Relaxed point defects in Mg3TeSe2 (Cmc21)

Each is one defect in a periodic cell, named by the atoms that it adds and removes. Nearby atoms may have rearranged, and its site needn't be the most stable one. Unless it was free, the lattice is the bulk crystal's, which may come from another functional.

Se in place of one Mg atom (Mg23Se17Te8, charge -3, atomic moments summing to 0.6 μB), loosely relaxed in r2SCAN+rVV10:
48
Lattice="0 7.4773 -6.9912 0 7.4773 6.9912 12.9914 0 0" pbc="T T T"
Se 2.34 6.281 -4.525
Se 10.654 6.281 -4.52
Te 6.495 6.292 -4.304
Te 0.002 9.786 -4.32
Se 4.186 10.006 -4.289
Se 8.807 10.008 -4.288
Mg 0.002 5.289 -3.803
Mg 6.497 9.027 -3.668
Mg 4.201 4.984 -3.412
Mg 8.789 4.984 -3.413
Mg 2.146 8.511 -3.113
Mg 10.848 8.514 -3.113
Se 0.004 6.884 -1.875
Te -0.001 12.551 -1.017
Se 2.345 1.177 -0.905
Se 10.648 1.178 -0.901
Te 6.496 8.83 -0.882
Se 4.416 12.545 -0.898
Se 8.576 12.547 -0.894
Se 4.19 5.111 -0.834
Se 8.798 5.112 -0.835
Te 6.496 1.521 -0.747
Se 2.347 9.013 -0.652
Se 10.646 9.014 -0.652
Mg 0.002 1.83 -0.156
Mg 6.494 6.153 -0.195
Mg 2.051 6.57 -0.061
Mg 10.937 6.571 -0.06
Mg 2.277 13.701 -0.084
Mg 10.716 13.702 -0.079
Mg 6.495 13.777 -0.098
Te 12.986 4.518 0.036
Mg 4.094 2.718 0.139
Mg 8.9 2.72 0.139
Mg 4.329 10.177 0.129
Mg 8.664 10.177 0.13
Te 6.496 6.22 2.614
Se 2.246 6.374 2.604
Se 10.743 6.377 2.605
Te -0.001 10.083 2.731
Se 4.364 10.065 2.719
Se 8.628 10.064 2.719
Mg -0.001 5.146 3.158
Mg 4.163 4.96 3.53
Mg 8.829 4.962 3.534
Mg 2.245 8.768 3.503
Mg 10.747 8.768 3.508
Mg 6.496 8.889 3.458

Mg in place of one Se atom (Mg25Se15Te8, charge +4), loosely relaxed in r2SCAN+rVV10:
48
Lattice="0 7.4773 -6.9912 0 7.4773 6.9912 12.9914 0 0" pbc="T T T"
Se 8.748 10.043 -4.476
Te 6.513 6.062 -4.41
Se 10.971 6.328 -4.346
Te 0.372 9.982 -4.33
Se 2.126 6.296 -4.238
Mg 0.047 4.89 -3.778
Mg 10.808 8.825 -3.697
Mg 6.94 8.587 -3.562
Mg 8.935 4.931 -3.524
Mg 4.153 5.009 -3.423
Mg 0.703 7.692 -2.578
Mg 2.169 11.074 -2.259
Se 11.021 8.626 -1.108
Mg 4.369 2.502 -1.045
Se 8.778 4.926 -0.973
Se 2.279 1.126 -0.942
Se 4.367 4.992 -0.877
Te 0.12 5.166 -0.902
Te 6.589 8.801 -0.877
Se 8.86 12.379 -0.89
Te 0.08 12.467 -0.876
Se 10.928 1.261 -0.761
Se 2.23 8.801 -0.757
Se 4.174 12.307 -0.805
Mg 6.606 6.055 -0.296
Mg 0.175 2.411 -0.223
Mg 8.835 2.555 -0.051
Mg 6.632 13.345 -0.143
Mg 10.702 6.29 -0.018
Mg 12.943 9.831 0.048
Mg 9.014 9.968 -0.043
Mg 10.729 13.824 0.093
Mg 2.442 6.233 0.184
Mg 2.271 13.835 0.24
Mg 4.359 9.921 0.277
Te 6.599 6.186 2.484
Se 8.854 10.037 2.519
Se 10.701 6.283 2.552
Te 12.882 9.741 2.724
Se 2.27 6.059 2.767
Se 4.312 9.927 2.86
Mg 6.721 8.877 3.204
Mg 12.815 5.216 3.289
Mg 2.17 8.565 3.485
Mg 8.801 4.909 3.552
Mg 10.577 8.572 3.687
Mg 4.467 6.156 4.037
Te 6.642 8.522 6.004

Mg in place of one Se atom (Mg25Se15Te8, charge -2), relaxed in r2SCAN+rVV10:
48
Lattice="0 7.4773 -6.9912 0 7.4773 6.9912 12.9914 0 0" pbc="T T T"
Mg 6.367 8.837 -4.959
Se 8.834 9.911 -4.608
Te 6.573 6.077 -4.41
Se 10.814 6.231 -4.378
Te 0.03 9.896 -4.265
Se 2.283 6.516 -4.204
Mg 0.098 5.27 -3.626
Mg 2.848 9.211 -3.559
Mg 10.71 8.64 -3.49
Mg 8.83 4.908 -3.418
Mg 4.205 4.993 -3.403
Mg 5.619 10.229 -2.662
Te 6.506 1.257 -1.053
Se 10.88 1.15 -0.901
Se 2.202 8.69 -0.893
Se 10.76 8.702 -0.877
Se 8.698 12.341 -0.916
Te 0.05 12.541 -0.854
Se 2.188 1.31 -0.808
Se 4.209 4.898 -0.817
Se 8.66 4.984 -0.849
Te 12.941 5.027 -0.846
Se 4.201 12.535 -0.695
Mg 8.837 2.503 -0.179
Te 6.446 8.647 -0.181
Mg 0.027 9.816 -0.219
Mg 6.495 13.555 -0.228
Mg 0.003 2.351 -0.036
Mg 6.389 5.878 0.046
Mg 10.69 13.708 0.025
Mg 2.268 6.33 0.071
Mg 10.661 6.308 0.063
Mg 8.811 10.016 0.179
Mg 4.026 10.112 0.192
Mg 2.29 13.939 0.227
Mg 4.056 2.636 0.633
Se 10.647 6.238 2.638
Se 1.989 6.412 2.631
Te 12.984 10.05 2.586
Se 8.759 9.963 2.747
Te 6.185 5.755 2.819
Se 4.207 10.04 2.757
Mg 6.441 8.659 2.922
Mg 12.879 5.118 3.322
Mg 8.671 4.752 3.464
Mg 10.784 8.648 3.535
Mg 3.534 4.578 3.641
Mg 2.211 8.744 3.643

Mg in place of one Se atom (Mg25Se15Te8, charge -4), loosely relaxed in r2SCAN+rVV10:
48
Lattice="0 7.4773 -6.9912 0 7.4773 6.9912 12.9914 0 0" pbc="T T T"
Mg 6.73 8.553 -5.082
Te 6.68 5.736 -4.878
Se 10.821 6.292 -4.4
Se 2.042 6.41 -4.27
Te 0.098 9.987 -4.253
Mg 12.972 5.137 -3.586
Mg 10.796 8.704 -3.457
Mg 8.845 4.996 -3.43
Mg 4.294 5.487 -3.398
Mg 2.578 8.888 -3.385
Mg 7.254 11.228 -3.423
Mg 5.235 9.307 -2.892
Se 8.74 12.282 -1.18
Te 6.519 1.361 -1.025
Se 10.931 1.163 -0.902
Se 8.632 5.094 -0.873
Se 10.713 8.731 -0.851
Se 4.29 5.024 -0.822
Te 12.966 5.067 -0.795
Te 12.962 12.549 -0.813
Se 4.075 12.595 -0.78
Mg 6.489 13.492 -0.798
Se 2.32 1.409 -0.699
Se 2.085 8.719 -0.681
Mg 8.881 2.582 -0.3
Te 6.422 8.779 -0.174
Mg 12.916 9.854 -0.074
Mg 0.069 2.371 -0.044
Mg 10.569 13.703 -0.04
Mg 10.674 6.338 0.149
Mg 6.383 5.998 0.205
Mg 2.34 6.334 0.204
Mg 4.017 10.229 0.194
Mg 8.771 10.164 0.195
Mg 2.202 13.983 0.177
Mg 4.35 2.73 1.04
Se 9.024 2.425 2.22
Se 10.715 6.189 2.646
Te 0.034 9.941 2.709
Se 2.215 6.327 2.779
Se 8.924 10.043 2.77
Se 4.161 10.325 2.789
Te 6.34 6.333 2.937
Mg 6.459 9.118 2.923
Mg 12.95 5.236 3.341
Mg 10.812 8.511 3.528
Mg 4.096 4.455 3.583
Mg 2.39 8.732 3.722

Mg in place of one Se atom (Mg25Se15Te8, charge +3, atomic moments summing to 0.3 μB), loosely relaxed in r2SCAN+rVV10:
48
Lattice="0 7.4773 -6.9912 0 7.4773 6.9912 12.9914 0 0" pbc="T T T"
Te 6.528 6.119 -4.418
Se 10.92 6.269 -4.391
Se 8.836 10.023 -4.439
Se 2.146 6.138 -4.346
Te 0.328 9.93 -4.267
Mg 12.988 4.848 -3.801
Mg 10.818 8.719 -3.565
Mg 8.894 4.903 -3.518
Mg 4.212 4.996 -3.451
Mg 6.969 8.635 -3.546
Mg 1.043 7.672 -2.694
Mg 2.231 11.196 -2.333
Mg 4.347 2.389 -1.245
Se 8.779 4.948 -0.964
Te 0.095 5.25 -0.968
Se 10.894 8.694 -0.994
Te 6.695 1.106 -0.92
Se 4.358 4.914 -0.905
Te 6.524 8.78 -0.87
Se 8.825 12.398 -0.886
Te 0.085 12.475 -0.881
Se 2.149 1.266 -0.805
Se 10.924 1.281 -0.805
Se 2.263 8.811 -0.775
Se 4.195 12.322 -0.821
Mg 6.572 6.03 -0.287
Mg 6.602 13.397 -0.163
Mg 0.075 2.516 -0.144
Mg 8.87 2.582 -0.018
Mg 10.682 6.339 -0.009
Mg 12.944 9.81 0.011
Mg 8.906 10.003 0
Mg 10.723 13.84 0.048
Mg 2.306 13.888 0.146
Mg 2.453 6.18 0.188
Mg 4.34 9.98 0.287
Te 6.553 6.065 2.477
Se 10.685 6.286 2.557
Se 8.798 9.999 2.558
Se 2.206 5.933 2.74
Te 0.036 9.677 2.707
Se 4.341 9.96 2.841
Mg 12.782 5.2 3.294
Mg 6.688 8.759 3.253
Mg 8.792 4.904 3.552
Mg 2.295 8.431 3.631
Mg 10.657 8.62 3.627
Mg 4.448 6.435 4.118

Mg in place of one Se atom (Mg25Se15Te8, charge +1, atomic moments summing to 0.3 μB), relaxed in r2SCAN+rVV10:
48
Lattice="0 7.4773 -6.9912 0 7.4773 6.9912 12.9914 0 0" pbc="T T T"
Te 6.584 6.144 -4.31
Se 10.784 6.238 -4.319
Se 2.258 6.525 -4.257
Te 12.965 9.937 -4.33
Se 8.775 9.981 -4.298
Mg 0.064 5.277 -3.622
Mg 6.591 8.838 -3.602
Mg 8.846 4.843 -3.374
Mg 4.209 5.142 -3.433
Mg 10.732 8.622 -3.376
Mg 2.408 9.039 -3.321
Mg 4.29 2.516 -1.611
Te 12.979 5.057 -0.85
Se 10.811 1.226 -0.831
Se 2.27 1.273 -0.779
Te 6.543 1.251 -0.802
Se 4.295 4.888 -0.769
Se 8.717 4.96 -0.803
Te 6.442 8.748 -0.787
Se 10.79 8.717 -0.808
Se 8.72 12.433 -0.828
Te 0.037 12.554 -0.816
Se 2.205 8.7 -0.747
Se 4.266 12.42 -0.713
Mg 12.99 2.394 -0.113
Mg 6.521 6.046 -0.068
Mg 12.983 9.86 -0.102
Mg 6.512 13.478 -0.095
Mg 8.871 2.587 0.135
Mg 2.249 6.274 0.112
Mg 10.703 6.327 0.108
Mg 8.783 10.033 0.084
Mg 10.71 13.783 0.1
Mg 4.169 10.029 0.157
Mg 2.305 13.812 0.165
Mg 4.572 2.493 1.485
Te 6.282 5.931 2.719
Se 2.132 6.214 2.675
Se 10.712 6.281 2.678
Se 8.658 9.932 2.662
Te 12.961 10.033 2.68
Se 4.256 9.995 2.832
Mg 6.546 8.648 3.302
Mg 12.896 5.13 3.378
Mg 8.742 4.902 3.587
Mg 2.092 8.569 3.56
Mg 10.698 8.674 3.587
Mg 3.882 4.604 3.724

Mg in place of one Se atom (Mg25Se15Te8, charge -1, atomic moments summing to 0.3 μB), relaxed in r2SCAN+rVV10:
48
Lattice="0 7.4773 -6.9912 0 7.4773 6.9912 12.9914 0 0" pbc="T T T"
Se 8.79 9.963 -4.533
Se 10.757 6.208 -4.405
Mg 6.162 9.386 -4.385
Se 2.187 6.407 -4.33
Te 12.962 9.888 -4.331
Te 6.433 6.474 -4.22
Mg 0.024 5.152 -3.672
Mg 2.554 8.957 -3.562
Mg 10.67 8.615 -3.494
Mg 4.165 5.034 -3.434
Mg 8.693 5.046 -3.408
Mg 6.155 10.923 -2
Te 6.466 1.285 -1.07
Se 10.792 1.145 -0.893
Se 4.208 4.925 -0.87
Te 12.934 4.982 -0.882
Se 2.197 8.659 -0.904
Se 10.738 8.676 -0.888
Se 8.503 12.324 -0.911
Te 12.936 12.474 -0.881
Se 2.179 1.169 -0.845
Se 8.645 4.983 -0.839
Se 4.297 12.373 -0.714
Te 6.437 8.687 -0.205
Mg 12.989 9.765 -0.218
Mg 12.979 2.287 -0.107
Mg 8.764 2.513 -0.101
Mg 6.392 5.901 0
Mg 6.399 13.704 0.008
Mg 10.605 13.701 0.005
Mg 2.242 6.279 0.069
Mg 10.667 6.279 0.058
Mg 2.256 13.749 0.092
Mg 4.183 2.516 0.218
Mg 8.837 10 0.209
Mg 3.993 10.022 0.298
Se 2.261 6.115 2.636
Se 10.756 6.278 2.636
Te 0.052 9.907 2.585
Te 6.31 5.982 2.771
Se 4.179 10.052 2.819
Se 8.737 10.091 2.756
Mg 6.454 8.8 2.946
Mg 4.071 4.062 2.976
Mg 12.989 5.106 3.295
Mg 8.752 4.857 3.406
Mg 10.738 8.693 3.54
Mg 2.284 8.517 3.593

Mg in place of one Se atom (Mg25Se15Te8, charge -3, atomic moments summing to 0.3 μB), relaxed in r2SCAN+rVV10:
48
Lattice="0 7.4773 -6.9912 0 7.4773 6.9912 12.9914 0 0" pbc="T T T"
Mg 6.806 9.004 -5.182
Te 6.558 6.218 -4.456
Se 10.812 6.29 -4.438
Te 0.12 9.968 -4.256
Se 2.135 6.433 -4.216
Mg 0.002 5.204 -3.583
Mg 8.8 5.018 -3.498
Mg 10.777 8.696 -3.517
Mg 4.189 5.121 -3.389
Mg 2.596 8.962 -3.305
Mg 7.512 11.338 -3.237
Mg 5.319 9.46 -2.909
Te 6.607 1.31 -1.086
Se 10.979 1.147 -0.954
Se 8.627 12.323 -0.968
Se 8.651 5.082 -0.942
Se 10.725 8.718 -0.902
Se 4.223 4.917 -0.811
Te 12.937 5.053 -0.796
Te 12.988 12.53 -0.836
Se 2.315 1.36 -0.729
Se 2.076 8.66 -0.675
Se 4.15 12.584 -0.692
Mg 8.972 2.6 -0.393
Te 6.445 8.671 -0.254
Mg 6.469 13.57 -0.296
Mg 12.919 9.844 -0.1
Mg 10.62 13.712 -0.06
Mg 0.08 2.366 -0.046
Mg 6.389 5.905 0.078
Mg 10.645 6.331 0.145
Mg 4.043 10.144 0.096
Mg 2.296 6.278 0.213
Mg 8.785 10.057 0.161
Mg 2.22 13.945 0.213
Mg 4.189 2.681 0.889
Se 9.156 2.631 2.152
Se 10.651 6.248 2.653
Te 0.058 10.008 2.68
Se 8.835 10.055 2.727
Se 4.237 10.162 2.708
Te 6.238 6.11 2.805
Se 2.14 6.307 2.781
Mg 6.493 8.87 2.896
Mg 12.867 5.224 3.32
Mg 10.817 8.591 3.477
Mg 3.963 4.497 3.655
Mg 2.358 8.709 3.686

Mg in place of one Te atom (Mg25Se16Te7, charge +4), loosely relaxed in r2SCAN+rVV10:
48
Lattice="0 7.4773 -6.9912 0 7.4773 6.9912 12.9914 0 0" pbc="T T T"
Se 4.206 10.033 -4.36
Se 2.228 6.136 -4.257
Te 6.668 6.204 -4.26
Se 10.844 6.312 -4.132
Mg 6.471 8.966 -3.943
Mg 4.335 4.858 -3.46
Mg 8.92 4.787 -3.397
Mg 0.015 5.129 -3.441
Mg 2.772 8.331 -3.212
Mg 9.642 8.244 -2.954
Mg 0.097 2.241 -1.299
Te 6.819 8.754 -1.11
Se 2.259 1.124 -0.854
Te 6.22 1.105 -0.859
Se 4.384 4.975 -0.89
Se 8.92 4.897 -0.753
Se 2.297 8.641 -0.766
Se 10.894 8.901 -0.835
Se 4.36 12.351 -0.778
Se 8.803 12.508 -0.758
Se 10.76 1.319 -0.71
Te 0.019 12.533 -0.677
Te 0.013 4.913 -0.535
Mg 8.408 2.389 -0.216
Mg 6.6 6.088 -0.2
Mg 0.162 9.85 -0.075
Mg 4.421 9.936 -0.011
Mg 6.541 13.431 -0.026
Mg 4.101 2.634 0.064
Mg 10.774 6.596 0.066
Mg 2.455 6.254 0.161
Mg 8.867 10.138 0.189
Mg 2.402 13.71 0.154
Mg 10.728 13.832 0.29
Mg 10.788 3.681 0.872
Se 8.874 2.609 2.432
Se 4.424 9.986 2.546
Se 10.859 6.047 2.626
Te 6.564 6.129 2.57
Se 2.352 6.226 2.703
Se 8.702 9.89 2.734
Te 0.03 9.83 2.821
Mg 6.482 8.763 3.37
Mg 10.626 8.531 3.6
Mg 2.566 8.618 3.568
Mg 4.331 4.912 3.674
Mg 8.739 4.911 3.697
Mg 0.152 5.659 3.688

Mg in place of one Te atom (Mg25Se16Te7, charge -2), relaxed in r2SCAN+rVV10:
48
Lattice="0 7.4773 -6.9912 0 7.4773 6.9912 12.9914 0 0" pbc="T T T"
Mg 12.77 9.353 -4.451
Se 10.608 6.154 -4.371
Se 4.51 10.122 -4.41
Te 6.476 6.178 -4.305
Se 2.077 6.67 -4.343
Se 8.761 9.927 -4.29
Mg 12.947 5.185 -3.807
Mg 6.559 8.874 -3.599
Mg 4.025 5.16 -3.441
Mg 8.733 4.79 -3.347
Mg 2.353 9.323 -3.295
Mg 10.561 8.419 -3.082
Mg 12.856 9.676 -1.346
Se 10.731 1.18 -1.048
Se 2.224 1.297 -0.982
Te 0.027 5.082 -1.01
Se 4.297 5.026 -0.865
Te 6.474 1.311 -0.801
Se 8.688 4.9 -0.763
Se 2.261 8.729 -0.778
Te 6.414 8.807 -0.805
Se 8.683 12.423 -0.82
Te 0.001 12.497 -0.802
Se 4.25 12.521 -0.823
Se 10.583 8.543 -0.514
Mg 12.947 2.38 -0.191
Mg 6.506 6.108 -0.085
Mg 6.489 13.577 -0.116
Mg 4.156 2.615 0.027
Mg 10.716 13.815 0.036
Mg 8.854 2.47 0.105
Mg 2.27 6.331 0.054
Mg 4.137 10.137 0.147
Mg 2.21 13.913 0.065
Mg 10.765 6.116 0.219
Mg 8.693 10.054 0.187
Te 12.968 9.984 2.449
Se 2.337 6.344 2.614
Se 11.104 5.943 2.743
Te 6.64 6.226 2.699
Se 8.679 9.898 2.732
Se 4.264 10.17 2.711
Mg 0.555 4.586 3.388
Mg 10.845 8.498 3.372
Mg 2.193 8.776 3.446
Mg 6.427 8.917 3.413
Mg 8.949 4.857 3.595
Mg 4.285 5.006 3.566

Mg in place of one Te atom (Mg25Se16Te7, charge -4), loosely relaxed in r2SCAN+rVV10:
48
Lattice="0 7.4773 -6.9912 0 7.4773 6.9912 12.9914 0 0" pbc="T T T"
Mg 12.339 10.091 -4.489
Te 6.491 6.136 -4.404
Se 2.331 6.373 -4.355
Se 4.101 10.023 -4.374
Se 10.585 6.076 -4.334
Se 8.394 9.802 -4.121
Mg 0.018 5.276 -3.883
Mg 6.177 8.787 -3.564
Mg 1.787 8.895 -3.641
Mg 4.22 4.956 -3.39
Mg 8.673 4.795 -3.27
Mg 10.51 8.426 -3.258
Mg 12.706 9.935 -1.651
Te 0.089 5.096 -1.075
Se 10.803 1.163 -1.046
Se 2.273 1.302 -0.925
Se 2.118 8.807 -0.95
Se 8.84 12.34 -0.904
Se 4.33 12.463 -0.88
Se 4.342 5.019 -0.802
Te 6.356 8.695 -0.759
Te 6.654 1.355 -0.723
Se 8.756 4.859 -0.687
Te 0.088 12.642 -0.666
Se 10.63 8.56 -0.637
Mg 6.618 13.561 -0.306
Mg 12.97 2.395 -0.184
Mg 2.261 6.439 -0.008
Mg 4.283 2.572 0.054
Mg 6.57 6.037 0.1
Mg 8.692 9.997 0.116
Mg 4.062 10.064 0.078
Mg 10.71 13.821 0.094
Mg 2.393 13.893 0.08
Mg 10.836 6.15 0.204
Mg 9.533 2.651 0.606
Te 12.968 10.049 2.498
Se 2.284 6.405 2.586
Se 10.9 6.371 2.721
Se 4.286 10.034 2.674
Se 8.52 9.96 2.677
Te 6.633 6.083 2.83
Mg 0.156 5.1 3.416
Mg 10.709 8.787 3.394
Mg 4.213 4.97 3.489
Mg 6.402 8.738 3.489
Mg 2.166 8.797 3.488
Mg 10.091 4.123 3.77

Mg in place of one Te atom (Mg25Se16Te7, charge +3, atomic moments summing to 0.2 μB), relaxed in r2SCAN+rVV10:
48
Lattice="0 7.4773 -6.9912 0 7.4773 6.9912 12.9914 0 0" pbc="T T T"
Se 8.889 10.092 -4.475
Se 4.324 9.994 -4.355
Se 2.184 6.18 -4.286
Te 6.525 6.198 -4.302
Se 10.842 6.28 -4.245
Mg 6.568 8.905 -3.728
Mg 4.241 4.832 -3.455
Mg 12.99 5.135 -3.48
Mg 8.804 4.915 -3.398
Mg 2.805 8.359 -3.221
Mg 10.526 8.564 -3.247
Mg 0.149 2.289 -1.282
Te 6.382 1.174 -0.904
Se 4.301 4.957 -0.885
Te 6.63 8.789 -0.941
Se 2.297 1.14 -0.817
Se 8.776 4.949 -0.811
Se 2.236 8.636 -0.781
Se 10.866 8.832 -0.774
Se 4.308 12.378 -0.799
Te 0.007 12.473 -0.775
Se 8.751 12.506 -0.79
Se 10.831 1.335 -0.666
Te 12.932 4.97 -0.594
Mg 6.514 6.093 -0.211
Mg 8.544 2.507 -0.127
Mg 6.492 13.487 -0.072
Mg 0.111 9.828 -0.029
Mg 4.307 9.976 0.047
Mg 4.212 2.592 0.064
Mg 10.61 6.481 0.083
Mg 8.806 10.124 0.137
Mg 2.335 13.709 0.118
Mg 2.376 6.242 0.164
Mg 10.738 13.796 0.171
Mg 11.244 3.407 1.303
Te 6.5 6.153 2.576
Se 4.348 9.943 2.601
Se 2.239 6.136 2.707
Se 10.797 6.181 2.661
Se 8.741 9.987 2.704
Te 0.069 9.859 2.844
Mg 6.526 8.821 3.312
Mg 0.034 5.194 3.489
Mg 4.281 4.884 3.643
Mg 2.519 8.51 3.605
Mg 10.648 8.617 3.632
Mg 8.72 4.979 3.656

Mg in place of one Te atom (Mg25Se16Te7, charge +1, atomic moments summing to 0.2 μB), relaxed in r2SCAN+rVV10:
48
Lattice="0 7.4773 -6.9912 0 7.4773 6.9912 12.9914 0 0" pbc="T T T"
Se 2.195 6.191 -4.311
Te 6.495 6.227 -4.338
Se 10.786 6.174 -4.317
Se 4.154 9.944 -4.282
Se 8.846 9.934 -4.285
Mg 6.5 8.909 -3.634
Mg 12.988 5.159 -3.55
Mg 4.247 4.935 -3.397
Mg 8.737 4.918 -3.399
Mg 2.082 8.585 -3.403
Mg 10.929 8.572 -3.421
Mg 12.977 2.325 -1.454
Te 0.003 12.454 -0.881
Se 10.804 1.235 -0.76
Te 6.488 1.313 -0.819
Se 4.296 4.967 -0.823
Se 8.694 4.96 -0.825
Se 2.176 8.696 -0.824
Se 10.813 8.691 -0.834
Te 6.492 8.787 -0.849
Se 4.277 12.463 -0.816
Se 8.713 12.457 -0.822
Se 2.164 1.254 -0.734
Te 0 4.962 -0.677
Mg 6.497 6.105 -0.114
Mg 12.987 9.801 -0.12
Mg 6.497 13.568 -0.123
Mg 4.216 2.596 0.141
Mg 8.769 2.587 0.137
Mg 2.352 6.317 0.125
Mg 10.639 6.313 0.119
Mg 8.787 10.049 0.056
Mg 4.203 10.056 0.066
Mg 2.256 13.742 0.102
Mg 10.734 13.733 0.098
Mg 0.02 2.699 1.785
Se 4.334 10.026 2.65
Se 8.661 10.012 2.64
Te 6.511 6.132 2.676
Se 2.275 6.309 2.69
Se 10.752 6.282 2.683
Te 0 9.873 2.76
Mg 0.027 5.227 3.316
Mg 6.496 8.837 3.374
Mg 4.205 4.879 3.604
Mg 8.812 4.868 3.6
Mg 2.462 8.644 3.636
Mg 10.53 8.62 3.617

Mg in place of one Te atom (Mg25Se16Te7, charge -1, atomic moments summing to 0.3 μB), relaxed in r2SCAN+rVV10:
48
Lattice="0 7.4773 -6.9912 0 7.4773 6.9912 12.9914 0 0" pbc="T T T"
Se 10.691 6.165 -4.404
Se 2.138 6.487 -4.409
Se 4.349 10.08 -4.397
Te 6.516 6.198 -4.311
Se 8.765 9.902 -4.286
Mg 12.559 9.691 -4.218
Mg 12.975 5.122 -3.809
Mg 6.497 8.908 -3.637
Mg 4.12 5.076 -3.467
Mg 8.776 4.819 -3.376
Mg 2.282 8.942 -3.395
Mg 10.486 8.339 -2.995
Te 0.041 5.155 -1.016
Mg 12.798 9.629 -1.033
Te 0.046 12.47 -0.957
Se 10.87 1.228 -0.936
Se 2.171 1.312 -0.92
Se 4.318 5.005 -0.887
Se 2.259 8.745 -0.852
Se 4.296 12.509 -0.852
Te 6.494 1.297 -0.799
Se 8.705 4.872 -0.792
Te 6.407 8.804 -0.836
Se 8.716 12.421 -0.805
Se 10.5 8.508 -0.468
Mg 0.03 2.541 -0.052
Mg 6.53 6.1 -0.126
Mg 6.518 13.572 -0.111
Mg 4.176 2.602 0.016
Mg 2.33 6.358 0.009
Mg 10.77 13.79 -0.006
Mg 2.253 13.86 -0.004
Mg 8.873 2.453 0.101
Mg 4.149 10.126 0.115
Mg 10.727 6.091 0.225
Mg 8.642 10.063 0.222
Te 12.968 9.949 2.353
Se 2.409 6.397 2.581
Te 6.654 6.191 2.662
Se 4.282 10.113 2.685
Se 11.007 6.038 2.756
Se 8.677 9.91 2.769
Mg 0.405 4.959 3.21
Mg 6.438 8.875 3.416
Mg 4.314 4.986 3.55
Mg 10.834 8.576 3.457
Mg 2.19 8.808 3.486
Mg 8.915 4.825 3.617

Mg in place of one Te atom (Mg25Se16Te7, charge -3, atomic moments summing to 0.2 μB), relaxed in r2SCAN+rVV10:
48
Lattice="0 7.4773 -6.9912 0 7.4773 6.9912 12.9914 0 0" pbc="T T T"
Mg 12.32 10.13 -4.454
Te 6.501 6.126 -4.41
Se 4.097 10.043 -4.384
Se 10.701 6.225 -4.316
Se 2.291 6.37 -4.338
Se 8.314 9.838 -4.189
Mg 0.043 5.173 -3.81
Mg 6.136 8.758 -3.563
Mg 1.853 8.908 -3.604
Mg 4.215 4.951 -3.397
Mg 8.757 4.864 -3.334
Mg 10.335 8.546 -3.213
Mg 12.746 9.913 -1.538
Se 10.798 1.132 -1.046
Te 0.105 5.039 -1.019
Se 2.265 1.279 -0.926
Se 2.14 8.778 -0.928
Se 8.828 12.342 -0.883
Se 4.339 12.46 -0.874
Se 4.35 5.014 -0.81
Te 6.372 8.694 -0.769
Te 6.652 1.368 -0.748
Se 8.766 4.88 -0.746
Se 10.642 8.559 -0.653
Te 0.093 12.62 -0.682
Mg 6.608 13.582 -0.299
Mg 12.958 2.327 -0.163
Mg 4.274 2.571 0.036
Mg 2.287 6.408 0.003
Mg 6.575 6.031 0.079
Mg 8.691 9.995 0.124
Mg 4.085 10.061 0.084
Mg 10.706 13.8 0.091
Mg 2.41 13.882 0.092
Mg 10.833 6.138 0.153
Mg 9.376 2.615 0.481
Te 12.968 9.995 2.465
Se 2.287 6.348 2.602
Se 10.911 6.321 2.684
Se 4.285 10.022 2.675
Se 8.587 9.993 2.677
Te 6.675 6.112 2.816
Mg 10.721 8.748 3.399
Mg 4.276 4.979 3.502
Mg 0.137 5.219 3.507
Mg 2.183 8.764 3.486
Mg 6.442 8.775 3.464
Mg 9.938 4.172 3.753

Mg in place of one Te atom (Mg25Se16Te7, charge -5, atomic moments summing to 0.2 μB), relaxed in r2SCAN+rVV10:
48
Lattice="0 7.4773 -6.9912 0 7.4773 6.9912 12.9914 0 0" pbc="T T T"
Te 6.47 6.142 -4.387
Se 4.101 10.016 -4.388
Se 10.584 6.095 -4.328
Se 2.308 6.394 -4.342
Se 8.399 9.811 -4.142
Mg 0.008 5.275 -3.847
Mg 1.729 8.963 -3.699
Mg 6.195 8.804 -3.567
Mg 4.191 4.962 -3.39
Mg 8.668 4.804 -3.276
Mg 10.516 8.458 -3.249
Mg 12.645 9.962 -1.688
Te 0.085 5.019 -1.054
Se 2.354 1.238 -1.032
Se 10.8 1.202 -0.998
Se 2.095 8.794 -0.965
Se 4.302 12.443 -0.89
Se 8.786 12.356 -0.877
Te 6.615 1.33 -0.764
Se 4.317 4.999 -0.811
Te 6.363 8.705 -0.765
Se 8.708 4.85 -0.712
Se 10.639 8.472 -0.623
Te 0.061 12.651 -0.635
Mg 6.568 13.57 -0.283
Mg 0.104 2.259 -0.128
Mg 4.28 2.547 0.032
Mg 2.233 6.426 -0.042
Mg 4.044 10.036 0.045
Mg 6.551 6.03 0.061
Mg 8.737 9.981 0.087
Mg 10.673 13.845 0.086
Mg 2.374 13.887 0.091
Mg 10.826 6.036 0.285
Mg 9.835 2.843 0.752
Mg 12.342 2.669 2.471
Te 12.967 10.055 2.488
Se 2.274 6.387 2.555
Se 4.297 10.057 2.636
Se 8.529 9.964 2.66
Te 6.614 6.089 2.797
Se 10.906 6.412 2.793
Mg 2.191 8.788 3.405
Mg 4.203 4.966 3.478
Mg 0.158 5.11 3.479
Mg 6.398 8.742 3.476
Mg 10.716 8.821 3.453
Mg 10.114 4.124 3.818
